Relaxed structures: Im-3m Li(100) on Pm-3m Ca3SnO(100)

4 cells of Li(100) on 2 of Ca3SnO(100), with [01-1] along [001]; the film is strained by −2.1% and −2.1% in the plane and +4.2% along its normal. The learned potential PET-MAD placed the film on the substrate, for up to three pairs of terminations. DFT then relaxed up to 6 Å on each side of the interface, with the rest of the substrate held and the rest of the film rigid, and the same atoms of each slab alone.

The interface (Ca30Li28O10Sn10), relaxed in r2SCAN+rVV10:
78
Lattice="0 4.8088 0 -9.6175 0 0 0 0 50.4" pbc="T T F"
O -2.347 2.407 7.16
Ca -0.239 2.405 7.209
Ca -2.869 4.805 7.174
Sn -0.009 0.001 9.288
Ca -6.953 2.404 9.391
Ca -2.686 2.403 9.445
Sn -4.825 0 9.623
Ca -0.005 2.406 11.724
Ca -7.229 0.001 11.811
O -7.233 2.403 11.799
Ca -2.39 0.001 11.851
Ca -4.811 2.406 11.939
O -2.388 2.403 11.876
Sn -4.809 0 14.236
Sn 0 0 14.236
Ca -7.213 2.404 14.236
Ca -2.404 2.404 14.236
Ca -7.213 0 16.641
Ca -2.404 0 16.641
O -7.213 2.404 16.641
Ca -4.809 2.404 16.641
O -2.404 2.404 16.641
Ca 0 2.404 16.641
Sn -4.809 0 19.045
Sn 0 0 19.045
Ca -7.213 2.404 19.045
Ca -2.404 2.404 19.045
Ca -7.213 0 21.45
Ca -2.404 0 21.45
O -7.213 2.404 21.45
Ca -4.809 2.404 21.45
O -2.404 2.404 21.45
Ca 0 2.404 21.45
Sn -4.809 0 23.854
Sn 0 0 23.854
Ca -7.213 2.404 23.854
Ca -2.404 2.404 23.854
Ca -7.213 0 26.226
O -7.196 2.404 26.227
Ca -0.004 2.404 26.237
Ca -2.41 0 26.261
Ca -4.799 2.404 26.255
O -2.416 2.404 26.267
Sn -0.027 0 28.577
Ca -7.193 2.403 28.599
Ca -2.383 2.404 28.646
Sn -4.776 4.807 28.763
Li -9.389 2.405 30.527
Li -2.017 0 30.799
O -7.334 2.402 30.897
Ca -7.456 4.806 30.902
Ca -4.995 2.4 31.19
Li -7.839 2.396 32.727
Li -1.807 2.405 33.064
Li -0.29 0.015 33.339
Li -3.638 4.774 33.662
Li -7.132 4.764 34.373
Li -5.348 2.343 34.576
Li -8.254 2.332 35.779
Li -2.742 2.3 35.969
Li -0.711 4.705 36.085
Li -5.139 4.716 36.344
Li -5.345 2.303 38.008
Li -0.536 2.303 38.008
Li -7.749 4.708 38.008
Li -2.94 4.708 38.008
Li -7.752 2.306 39.763
Li -2.943 2.306 39.763
Li -5.348 4.711 39.763
Li -0.539 4.711 39.763
Li -5.349 2.311 41.531
Li -0.54 2.311 41.531
Li -7.753 4.715 41.531
Li -2.945 4.715 41.531
Li -7.757 2.313 43.448
Li -2.948 2.313 43.448
Li -5.352 4.718 43.448
Li -0.543 4.718 43.448

The strained slab of Im-3m Li(100) alone (Li28), relaxed in r2SCAN+rVV10:
28
Lattice="0 4.8088 0 -9.6175 0 0 0 0 24" pbc="T T F"
Li -7.761 2.298 6.443
Li -2.952 2.298 6.443
Li -5.356 4.702 6.443
Li -0.547 4.702 6.443
Li -5.355 2.296 8.316
Li -0.546 2.296 8.316
Li -7.759 4.701 8.316
Li -2.95 4.701 8.316
Li -7.758 2.294 10.15
Li -2.949 2.294 10.15
Li -5.353 4.699 10.15
Li -0.545 4.699 10.15
Li -5.352 2.293 12
Li -0.543 2.293 12
Li -7.757 4.697 12
Li -2.948 4.697 12
Li -7.76 2.296 13.754
Li -2.951 2.296 13.754
Li -5.355 4.7 13.754
Li -0.546 4.7 13.754
Li -5.356 2.3 15.522
Li -0.548 2.3 15.522
Li -7.761 4.705 15.522
Li -2.952 4.705 15.522
Li -7.764 2.303 17.44
Li -2.955 2.303 17.44
Li -5.36 4.707 17.44
Li -0.551 4.707 17.44
